Relaxed structures: amorphous Sc0.8Al0.2O0.91N0.39 on 4H-SiC

The learned potential PET-MAD made the insulator by melting and quenching. DFT then relaxed each cell, the stacks only partly.

A periodic stack with two interfaces, and hydrogen caps where the channel is cut (Al9C120H24N21O48Sc36Si120), relaxed in r2SCAN:
378
Lattice="9.2284 5.328 0 -9.2284 5.328 0 0 0 43.5789" pbc="T T T"
Si -4.616 2.686 0.02
Si 0.011 5.341 0.039
Si 3.084 5.371 0.018
Si -4.608 7.982 0.015
Si -0.002 10.643 0.019
Si -1.527 7.983 0.059
Si 1.525 7.982 0.052
C -3.069 1.786 0.586
C 0.016 1.784 0.555
C 3.081 1.784 0.635
C -7.691 4.443 0.618
C -1.532 4.441 0.6
C 4.618 4.447 0.592
C 7.691 4.443 0.647
C -4.625 4.451 0.634
C 1.559 4.451 0.626
C -3.072 7.106 0.61
C 3.086 7.124 0.645
C -0.005 7.106 0.675
Si -3.072 1.78 2.491
Si 0.001 1.78 2.486
Si 3.076 1.776 2.518
Si -7.689 4.441 2.515
Si -4.616 4.441 2.51
Si -1.541 4.436 2.488
Si 1.543 4.438 2.518
Si 4.615 4.441 2.505
Si 7.691 4.441 2.526
Si -3.075 7.099 2.51
Si -0.004 7.103 2.539
Si 3.081 7.107 2.528
C -1.538 0.888 3.142
C 1.538 0.888 3.142
C -6.152 3.552 3.142
C -3.076 3.552 3.142
C 0 3.552 3.142
C 3.076 3.552 3.142
C 6.152 3.552 3.142
C -4.614 6.216 3.142
C -1.538 6.216 3.142
C 1.538 6.216 3.142
C 4.614 6.216 3.142
C 0 8.88 3.142
Si -1.538 0.888 5.036
Si 1.538 0.888 5.036
Si -6.152 3.552 5.036
Si -3.076 3.552 5.036
Si 0 3.552 5.036
Si 3.076 3.552 5.036
Si 6.152 3.552 5.036
Si -4.614 6.216 5.036
Si -1.538 6.216 5.036
Si 1.538 6.216 5.036
Si 4.614 6.216 5.036
Si 0 8.88 5.036
C -3.076 1.776 5.666
C 0 1.776 5.666
C 3.076 1.776 5.666
C -7.69 4.44 5.666
C -4.614 4.44 5.666
C -1.538 4.44 5.666
C 1.538 4.44 5.666
C 4.614 4.44 5.666
C 7.69 4.44 5.666
C -3.076 7.104 5.666
C 0 7.104 5.666
C 3.076 7.104 5.666
Si -3.076 1.776 7.554
Si 0 1.776 7.554
Si 3.076 1.776 7.554
Si -7.69 4.44 7.554
Si -4.614 4.44 7.554
Si -1.538 4.44 7.554
Si 1.538 4.44 7.554
Si 4.614 4.44 7.554
Si 7.69 4.44 7.554
Si -3.076 7.104 7.554
Si 0 7.104 7.554
Si 3.076 7.104 7.554
C 0 0 8.178
C -4.614 2.664 8.178
C -1.538 2.664 8.178
C 1.538 2.664 8.178
C 4.614 2.664 8.178
C -6.152 5.328 8.178
C -3.076 5.328 8.178
C 0 5.328 8.178
C 3.076 5.328 8.178
C 6.152 5.328 8.178
C -1.538 7.992 8.178
C 1.538 7.992 8.178
Si 0 0 10.071
Si -4.614 2.664 10.071
Si -1.538 2.664 10.071
Si 1.538 2.664 10.071
Si 4.614 2.664 10.071
Si -6.152 5.328 10.071
Si -3.076 5.328 10.071
Si 0 5.328 10.071
Si 3.076 5.328 10.071
Si 6.152 5.328 10.071
Si -1.538 7.992 10.071
Si 1.538 7.992 10.071
C -3.076 1.776 10.702
C 0 1.776 10.702
C 3.076 1.776 10.702
C -7.69 4.44 10.702
C -4.614 4.44 10.702
C -1.538 4.44 10.702
C 1.538 4.44 10.702
C 4.614 4.44 10.702
C 7.69 4.44 10.702
C -3.076 7.104 10.702
C 0 7.104 10.702
C 3.076 7.104 10.702
H -3.076 1.776 11.772
H 0 1.776 11.772
H 3.076 1.776 11.772
H -7.69 4.44 11.772
H -4.614 4.44 11.772
H -1.538 4.44 11.772
H 1.538 4.44 11.772
H 4.614 4.44 11.772
H 7.69 4.44 11.772
H -3.076 7.104 11.772
H 0 7.104 11.772
H 3.076 7.104 11.772
H -3.076 1.776 15.632
H 0 1.776 15.632
H 3.076 1.776 15.632
H -7.69 4.44 15.632
H -4.614 4.44 15.632
H -1.538 4.44 15.632
H 1.538 4.44 15.632
H 4.614 4.44 15.632
H 7.69 4.44 15.632
H -3.076 7.104 15.632
H 0 7.104 15.632
H 3.076 7.104 15.632
C -3.076 1.776 16.702
C 0 1.776 16.702
C 3.076 1.776 16.702
C -7.69 4.44 16.702
C -4.614 4.44 16.702
C -1.538 4.44 16.702
C 1.538 4.44 16.702
C 4.614 4.44 16.702
C 7.69 4.44 16.702
C -3.076 7.104 16.702
C 0 7.104 16.702
C 3.076 7.104 16.702
Si 0 0 17.333
Si -4.614 2.664 17.333
Si -1.538 2.664 17.333
Si 1.538 2.664 17.333
Si 4.614 2.664 17.333
Si -6.152 5.328 17.333
Si -3.076 5.328 17.333
Si 0 5.328 17.333
Si 3.076 5.328 17.333
Si 6.152 5.328 17.333
Si -1.538 7.992 17.333
Si 1.538 7.992 17.333
C 0 0 19.227
C -4.614 2.664 19.227
C -1.538 2.664 19.227
C 1.538 2.664 19.227
C 4.614 2.664 19.227
C -6.152 5.328 19.227
C -3.076 5.328 19.227
C 0 5.328 19.227
C 3.076 5.328 19.227
C 6.152 5.328 19.227
C -1.538 7.992 19.227
C 1.538 7.992 19.227
Si -3.076 1.776 19.85
Si 0 1.776 19.85
Si 3.076 1.776 19.85
Si -7.69 4.44 19.85
Si -4.614 4.44 19.85
Si -1.538 4.44 19.85
Si 1.538 4.44 19.85
Si 4.614 4.44 19.85
Si 7.69 4.44 19.85
Si -3.076 7.104 19.85
Si 0 7.104 19.85
Si 3.076 7.104 19.85
C -3.076 1.776 21.738
C 0 1.776 21.738
C 3.076 1.776 21.738
C -7.69 4.44 21.738
C -4.614 4.44 21.738
C -1.538 4.44 21.738
C 1.538 4.44 21.738
C 4.614 4.44 21.738
C 7.69 4.44 21.738
C -3.076 7.104 21.738
C 0 7.104 21.738
C 3.076 7.104 21.738
Si -1.538 0.888 22.369
Si 1.538 0.888 22.369
Si -6.152 3.552 22.369
Si -3.076 3.552 22.369
Si 0 3.552 22.369
Si 3.076 3.552 22.369
Si 6.152 3.552 22.369
Si -4.614 6.216 22.369
Si -1.538 6.216 22.369
Si 1.538 6.216 22.369
Si 4.614 6.216 22.369
Si 0 8.88 22.369
C -1.538 0.888 24.262
C 1.538 0.888 24.262
C -6.152 3.552 24.262
C -3.076 3.552 24.262
C 0 3.552 24.262
C 3.076 3.552 24.262
C 6.152 3.552 24.262
C -4.614 6.216 24.262
C -1.538 6.216 24.262
C 1.538 6.216 24.262
C 4.614 6.216 24.262
C 0 8.88 24.262
Si 0.008 1.769 24.899
Si -4.614 4.433 24.889
Si -1.542 4.439 24.894
Si 1.533 4.445 24.881
Si 4.612 4.441 24.885
Si -6.15 7.1 24.862
Si -3.075 7.101 24.902
Si -0.001 7.106 24.907
Si 3.072 7.109 24.907
Si 6.151 7.098 24.894
Si -1.536 9.763 24.909
Si 1.537 9.759 24.898
C -6.14 7.085 26.723
C 0.035 1.755 26.817
C -4.619 4.421 26.778
C -1.554 4.428 26.789
C 1.518 4.449 26.758
C 4.603 4.435 26.762
C -3.087 7.093 26.831
C -0.016 7.1 26.79
C 3.067 7.12 26.791
C 6.154 7.083 26.774
C 1.535 9.745 26.779
C -1.541 9.754 26.827
Si 1.6 2.682 27.322
Si -1.533 2.636 27.411
Si 4.581 2.667 27.354
Si -6.168 5.304 27.379
Si -3.098 5.295 27.394
Si -0.024 5.33 27.405
Si 3.056 5.349 27.392
Si 6.134 5.314 27.419
Si 4.613 7.973 27.404
Si 0.023 10.607 27.42
Si -1.535 7.977 27.456
Si 1.518 7.987 27.508
O 1.782 2.707 28.991
O 4.441 2.674 29.047
O -6.124 5.361 28.997
O -4.487 2.618 29.053
N -1.448 2.602 29.107
O -3.141 5.258 29.106
N 3.004 5.33 29.08
O 6.035 5.251 29.06
O -0.105 5.406 29.058
O -1.611 7.956 29.131
O 0.085 10.604 29.094
N 1.385 7.974 29.198
Sc 0.187 1.811 29.826
Al 3.032 3.718 29.985
Sc -4.872 6.255 30.136
Sc -2.902 3.352 30.154
Sc 1.488 6.238 30.189
Sc -1.557 6.162 30.326
Sc 4.576 6.193 30.273
Sc 6.218 3.694 30.44
Sc 0.35 9.048 30.557
O 1.641 4.077 31.239
N 4.408 4.292 31.235
O -3.198 7.019 31.189
O -0.086 6.953 31.516
O -3.388 1.985 31.555
O -1.678 4.358 31.565
N 7.614 4.529 31.742
O 3.015 6.671 31.685
O 0.086 1.603 31.843
O -5.834 6.799 31.793
O 1.875 9.507 31.891
Sc -1.831 1.126 32.513
Sc 3.029 4.848 32.561
Sc 0.189 3.567 32.679
Sc -7.406 6.005 32.703
Sc 3.436 8.371 32.791
Sc -4.056 6.749 33.022
Al -2.56 4.41 33.181
N -4.44 4.617 33.236
Al -0.348 6.541 33.274
Sc -1.847 9.129 33.6
O 0.789 5.239 33.679
N -2.095 6.134 33.721
O 1.472 2.576 33.963
N -1.524 3.122 34.126
O -0.232 8.08 34.115
O -3.656 8.368 34.196
O 3.417 5.08 34.516
O -7.826 5.186 34.518
O 4.758 7.499 34.528
N 7.609 5.607 34.588
O 2.445 8.014 34.599
Al 0.989 8.867 35.104
Sc 0.217 1.359 35.214
Sc -4.698 4.222 35.441
Sc 1.746 4.161 35.423
Al 3.346 6.669 35.428
Sc -2.835 1.658 35.516
Sc -2.447 6.963 35.723
Al -1.32 4.087 35.789
Sc 4.825 4.05 35.764
O -4.296 6.089 36.047
O 0.159 3.209 36.37
O -2.967 3.567 36.465
O 2.021 5.945 36.597
O 4.63 6.039 36.606
N -1.204 5.696 36.651
N 3.116 3.289 36.774
N 0.399 8.639 36.823
O 0.57 0.628 37.05
N -2.846 8.711 36.958
O -5.637 3.492 37.126
Sc 8.024 4.689 37.334
O 6.96 6.595 37.655
Sc 0.423 6.698 37.661
Sc -5.035 7.006 37.746
Sc 1.249 2.278 38.028
Sc 5.092 7.649 37.986
Sc 3.262 5.003 38.127
Sc 1.862 9.421 38.069
Sc -2.214 5.157 38.453
Al -3.014 8.56 38.833
N -3.41 6.726 39.039
N -6.498 6.242 39.106
O 4.545 3.753 39.234
O 4.139 6.519 39.289
N 1.489 7.797 39.341
O 1.926 4.138 39.415
N -0.518 5.568 39.393
O -3.081 3.351 39.458
N -1.634 9.709 39.455
N 0.054 1.996 39.61
Sc -1.803 1.414 39.692
Sc 0.066 3.916 40.571
Sc -4.568 6.254 40.741
Sc -0.036 7.057 40.693
Sc 3.007 7.299 40.743
Sc 1.416 0.921 40.767
Sc 3.325 3.828 40.828
Al -3.118 3.568 41.235
Al -1.564 9.682 41.258
N -1.583 2.744 41.722
N -3.228 5.266 41.827
O -4.609 2.742 41.912
O 1.662 2.757 41.881
O 6.307 5.237 41.924
O -6.235 5.457 41.927
O 3.123 5.481 41.932
O -4.676 7.929 41.931
O -0.091 10.537 41.914
O 0.135 5.417 41.995
O 1.502 7.87 42.014
O -1.443 8.068 41.968
Si -1.527 2.677 43.433
Si -3.084 5.328 43.517
Si 1.57 2.688 43.573
Si -6.155 5.338 43.571
Si 6.163 5.34 43.559

A periodic stack with two interfaces, and hydrogen caps where the channel is cut (Al9C120H24N21O48Sc36Si120), relaxed in r2SCAN:
378
Lattice="9.2284 5.328 0 -9.2284 5.328 0 0 0 45.8989" pbc="T T T"
Si -1.569 2.655 0.022
Si 0.043 5.332 0.022
Si -6.149 5.335 0.068
Si 3.071 5.328 0.067
Si 6.14 5.301 0.07
Si 4.6 7.991 0.073
C -0.011 1.779 0.593
C 3.082 1.78 0.623
C -1.529 4.437 0.586
C 4.606 4.421 0.634
C 7.693 4.445 0.616
C -3.071 7.106 0.571
C 0.005 7.123 0.582
C 3.06 7.11 0.613
C 6.131 7.095 0.638
C 1.531 9.757 0.593
C -4.611 4.43 0.656
C 1.546 4.439 0.67
Si 0.001 1.776 2.5
Si 3.081 1.779 2.51
Si -4.61 4.439 2.529
Si -1.535 4.441 2.499
Si 1.538 4.437 2.532
Si 4.613 4.428 2.522
Si -3.076 7.106 2.479
Si 0.003 7.114 2.49
Si 3.066 7.108 2.518
Si 6.148 7.103 2.535
Si -1.535 9.764 2.506
Si 1.532 9.76 2.496
C -1.538 0.888 3.142
C 1.538 0.888 3.142
C -6.152 3.552 3.142
C -3.076 3.552 3.142
C 0 3.552 3.142
C 3.076 3.552 3.142
C 6.152 3.552 3.142
C -4.614 6.216 3.142
C -1.538 6.216 3.142
C 1.538 6.216 3.142
C 4.614 6.216 3.142
C 0 8.88 3.142
Si -1.538 0.888 5.036
Si 1.538 0.888 5.036
Si -6.152 3.552 5.036
Si -3.076 3.552 5.036
Si 0 3.552 5.036
Si 3.076 3.552 5.036
Si 6.152 3.552 5.036
Si -4.614 6.216 5.036
Si -1.538 6.216 5.036
Si 1.538 6.216 5.036
Si 4.614 6.216 5.036
Si 0 8.88 5.036
C -3.076 1.776 5.666
C 0 1.776 5.666
C 3.076 1.776 5.666
C -7.69 4.44 5.666
C -4.614 4.44 5.666
C -1.538 4.44 5.666
C 1.538 4.44 5.666
C 4.614 4.44 5.666
C 7.69 4.44 5.666
C -3.076 7.104 5.666
C 0 7.104 5.666
C 3.076 7.104 5.666
Si -3.076 1.776 7.554
Si 0 1.776 7.554
Si 3.076 1.776 7.554
Si -7.69 4.44 7.554
Si -4.614 4.44 7.554
Si -1.538 4.44 7.554
Si 1.538 4.44 7.554
Si 4.614 4.44 7.554
Si 7.69 4.44 7.554
Si -3.076 7.104 7.554
Si 0 7.104 7.554
Si 3.076 7.104 7.554
C 0 0 8.178
C -4.614 2.664 8.178
C -1.538 2.664 8.178
C 1.538 2.664 8.178
C 4.614 2.664 8.178
C -6.152 5.328 8.178
C -3.076 5.328 8.178
C 0 5.328 8.178
C 3.076 5.328 8.178
C 6.152 5.328 8.178
C -1.538 7.992 8.178
C 1.538 7.992 8.178
Si 0 0 10.071
Si -4.614 2.664 10.071
Si -1.538 2.664 10.071
Si 1.538 2.664 10.071
Si 4.614 2.664 10.071
Si -6.152 5.328 10.071
Si -3.076 5.328 10.071
Si 0 5.328 10.071
Si 3.076 5.328 10.071
Si 6.152 5.328 10.071
Si -1.538 7.992 10.071
Si 1.538 7.992 10.071
C -3.076 1.776 10.702
C 0 1.776 10.702
C 3.076 1.776 10.702
C -7.69 4.44 10.702
C -4.614 4.44 10.702
C -1.538 4.44 10.702
C 1.538 4.44 10.702
C 4.614 4.44 10.702
C 7.69 4.44 10.702
C -3.076 7.104 10.702
C 0 7.104 10.702
C 3.076 7.104 10.702
H -3.076 1.776 11.772
H 0 1.776 11.772
H 3.076 1.776 11.772
H -7.69 4.44 11.772
H -4.614 4.44 11.772
H -1.538 4.44 11.772
H 1.538 4.44 11.772
H 4.614 4.44 11.772
H 7.69 4.44 11.772
H -3.076 7.104 11.772
H 0 7.104 11.772
H 3.076 7.104 11.772
H -3.076 1.776 15.632
H 0 1.776 15.632
H 3.076 1.776 15.632
H -7.69 4.44 15.632
H -4.614 4.44 15.632
H -1.538 4.44 15.632
H 1.538 4.44 15.632
H 4.614 4.44 15.632
H 7.69 4.44 15.632
H -3.076 7.104 15.632
H 0 7.104 15.632
H 3.076 7.104 15.632
C -3.076 1.776 16.702
C 0 1.776 16.702
C 3.076 1.776 16.702
C -7.69 4.44 16.702
C -4.614 4.44 16.702
C -1.538 4.44 16.702
C 1.538 4.44 16.702
C 4.614 4.44 16.702
C 7.69 4.44 16.702
C -3.076 7.104 16.702
C 0 7.104 16.702
C 3.076 7.104 16.702
Si 0 0 17.333
Si -4.614 2.664 17.333
Si -1.538 2.664 17.333
Si 1.538 2.664 17.333
Si 4.614 2.664 17.333
Si -6.152 5.328 17.333
Si -3.076 5.328 17.333
Si 0 5.328 17.333
Si 3.076 5.328 17.333
Si 6.152 5.328 17.333
Si -1.538 7.992 17.333
Si 1.538 7.992 17.333
C 0 0 19.227
C -4.614 2.664 19.227
C -1.538 2.664 19.227
C 1.538 2.664 19.227
C 4.614 2.664 19.227
C -6.152 5.328 19.227
C -3.076 5.328 19.227
C 0 5.328 19.227
C 3.076 5.328 19.227
C 6.152 5.328 19.227
C -1.538 7.992 19.227
C 1.538 7.992 19.227
Si -3.076 1.776 19.85
Si 0 1.776 19.85
Si 3.076 1.776 19.85
Si -7.69 4.44 19.85
Si -4.614 4.44 19.85
Si -1.538 4.44 19.85
Si 1.538 4.44 19.85
Si 4.614 4.44 19.85
Si 7.69 4.44 19.85
Si -3.076 7.104 19.85
Si 0 7.104 19.85
Si 3.076 7.104 19.85
C -3.076 1.776 21.738
C 0 1.776 21.738
C 3.076 1.776 21.738
C -7.69 4.44 21.738
C -4.614 4.44 21.738
C -1.538 4.44 21.738
C 1.538 4.44 21.738
C 4.614 4.44 21.738
C 7.69 4.44 21.738
C -3.076 7.104 21.738
C 0 7.104 21.738
C 3.076 7.104 21.738
Si -1.538 0.888 22.368
Si 1.538 0.888 22.368
Si -6.152 3.552 22.368
Si -3.076 3.552 22.368
Si 0 3.552 22.368
Si 3.076 3.552 22.368
Si 6.152 3.552 22.368
Si -4.614 6.216 22.368
Si -1.538 6.216 22.368
Si 1.538 6.216 22.368
Si 4.614 6.216 22.368
Si 0 8.88 22.368
C -1.538 0.888 24.262
C 1.538 0.888 24.262
C -6.152 3.552 24.262
C -3.076 3.552 24.262
C 0 3.552 24.262
C 3.076 3.552 24.262
C 6.152 3.552 24.262
C -4.614 6.216 24.262
C -1.538 6.216 24.262
C 1.538 6.216 24.262
C 4.614 6.216 24.262
C 0 8.88 24.262
Si 0.007 1.771 24.889
Si -4.625 4.442 24.894
Si -1.536 4.443 24.881
Si 1.542 4.442 24.904
Si 4.614 4.435 24.89
Si -6.147 7.098 24.904
Si -3.082 7.106 24.895
Si 0.011 7.104 24.892
Si 3.068 7.107 24.894
Si 6.15 7.102 24.895
Si -1.535 9.763 24.9
Si 1.539 9.765 24.924
C 0.016 1.77 26.756
C -4.643 4.444 26.781
C 1.558 4.449 26.824
C 4.618 4.432 26.786
C -1.54 4.453 26.756
C -6.13 7.095 26.79
C -3.088 7.109 26.788
C 0.032 7.097 26.776
C 3.064 7.111 26.779
C 6.145 7.099 26.809
C -1.536 9.745 26.809
C 1.536 9.762 26.824
Si 1.563 2.638 27.415
Si -1.504 2.673 27.374
Si -3.109 5.328 27.378
Si -0.007 5.336 27.372
Si 6.149 5.301 27.372
Si 3.12 5.358 27.4
Si -1.516 7.929 27.365
Si 4.574 8.01 27.371
Si 0.007 0.008 27.461
Si 4.609 2.663 27.462
Si -6.172 5.334 27.471
Si 1.548 7.997 27.533
O -3.152 5.309 28.986
O -1.398 7.816 29.006
O 4.498 7.959 29.03
N 1.626 2.625 29.121
N -1.48 2.71 29.072
O 4.552 2.749 29.117
O -0.024 5.338 29.066
O 6.122 5.259 29.076
O -6.241 5.396 29.12
O 3.222 5.405 29.078
N -0.048 0.027 29.177
N 1.596 7.965 29.262
Sc -3.142 1.912 29.901
Sc 1.67 4.463 29.974
Sc -1.52 9.482 29.984
Sc 0.107 1.861 30.131
Sc -1.791 4.527 30.057
Sc -5.996 6.995 30.412
Sc -7.752 4.478 30.457
Sc 0.049 7.078 30.511
Sc 3.102 7.273 30.519
Sc 4.78 4.314 30.591
O 3.045 3.672 31.348
O 1.694 6.067 31.343
O -1.577 6.059 31.435
O 4.954 6.255 31.395
N -0.154 8.915 31.448
O 1.394 0.982 31.524
N -2.715 3.227 31.519
O -4.601 6.136 31.605
O 0.218 3.672 31.675
N -2.976 8.692 31.678
O -6.268 3.62 31.85
Al -3.074 6.883 32.016
Sc -4.346 4.166 32.429
Al 6.107 6.971 32.693
Al -1.515 9.275 32.679
Sc 1.745 4.503 32.858
Sc -1.266 4.591 33.007
N 7.529 5.783 33.131
Sc 0.174 1.7 33.237
O -2.98 5.757 33.6
O 0.291 5.665 33.78
N -4.038 2.728 33.888
O 1.865 2.856 33.907
Sc -7.113 4.268 33.971
O -1.101 3.065 34.231
O -1.135 8.378 34.22
N -8.442 5.753 34.769
Al 0.107 7.121 34.777
O 1.569 8.067 34.886
O -5.751 5.486 35.14
Sc 8.195 4.931 35.237
Sc -2.72 2.655 35.365
Sc -3.8 5.806 35.433
Sc 2.111 1.823 35.556
O 6.917 6.149 36.283
O -0.488 6.363 36.371
O -3.732 4.173 36.553
O 1.69 3.623 36.675
O -3.198 7.106 36.94
O -0.675 9.119 36.894
O -1.328 3.083 37.195
Al -1.501 7.583 37.18
Sc -5.901 4.767 37.444
Sc 0.026 4.516 37.456
N -6.133 6.803 37.628
Al -1.716 1.456 37.782
Al 2.522 3.181 38.177
Sc -2.906 3.893 38.492
Sc -4.42 7.049 38.644
O -0.587 0.595 38.783
O 2.023 9.154 38.761
Sc 0.023 9.375 38.837
O -1.387 7.893 38.92
O -2.833 1.882 39.125
O 4.01 3.654 39.113
N -4.64 4.868 39.093
O 1.233 3.88 39.15
N -1.322 4.914 39.26
Sc -5.822 3.546 40.225
Sc -1.551 6.626 40.392
Sc 7.611 6.066 40.537
Sc -0.048 4.086 40.598
Sc 4 5.152 40.612
O 3.281 6.942 40.947
O -0.52 9.708 41.069
O -0.813 2.271 41.522
O 5.852 5.471 41.653
N -0.053 5.941 41.656
N -3.024 7.059 41.816
O 2.783 4.337 41.948
O -5.607 4.352 42.015
Sc 1.629 6.061 42.857
Sc -3.096 8.835 42.937
Sc -4.524 6.07 42.965
Sc 0.037 9.073 42.987
Sc -1.503 6.131 43.273
Sc 5.965 6.9 43.255
Sc 0.026 1.869 43.353
Al -6.038 3.644 43.55
Al 3.018 3.626 43.554
N 4.545 2.708 44.047
N 1.674 8.009 43.965
N -0.004 0.022 44.109
N -3.125 5.281 44.13
N -1.49 8.096 44.067
O -1.716 2.489 44.249
N 1.575 2.766 44.175
O -6.033 5.231 44.332
O 3.035 5.269 44.311
O 6.061 5.306 44.305
O 0.159 5.436 44.282
O 4.544 7.969 44.251
Si -3.09 5.311 45.827
Si -4.612 7.977 45.819
Si -1.534 8.018 45.816
Si 1.536 7.99 45.777
Si 0 10.652 45.825
Si 1.544 2.675 45.878
